Relaxed surfaces of PbSnO3 (R-3)

Miller indices refer to the conventional cell with roughly a = 5.5 Å, c = 19.1 Å. A slab's termination, or an adsorbate's site, needn't be the most stable one. Unless it was free, the lattice is the bulk crystal's, which may come from another functional.

A (0001) slab (12 O, 4 Pb and 4 Sn atoms), relaxed in r2SCAN:
20
Lattice="5.4313 0 0 -2.7156 4.7036 0 0 0 25.7175" pbc="T T F"
Pb 0 0 7.236
O 1.953 0.001 8.355
O 4.454 1.691 8.355
O 1.74 3.012 8.355
Sn 2.716 1.568 9.476
Sn 0 3.136 9.47
O 0.983 1.707 10.597
O -1.729 2.998 10.597
O 0.746 4.702 10.597
Pb 0 0 11.709
Pb 0 3.136 14.008
O 1.729 0.137 15.121
O 4.448 1.429 15.121
O 1.97 3.138 15.121
Sn 0 0 16.248
Sn 2.716 1.568 16.242
O 3.691 0.124 17.362
O 0.977 1.445 17.362
O 3.478 3.135 17.362
Pb 0 3.136 18.482
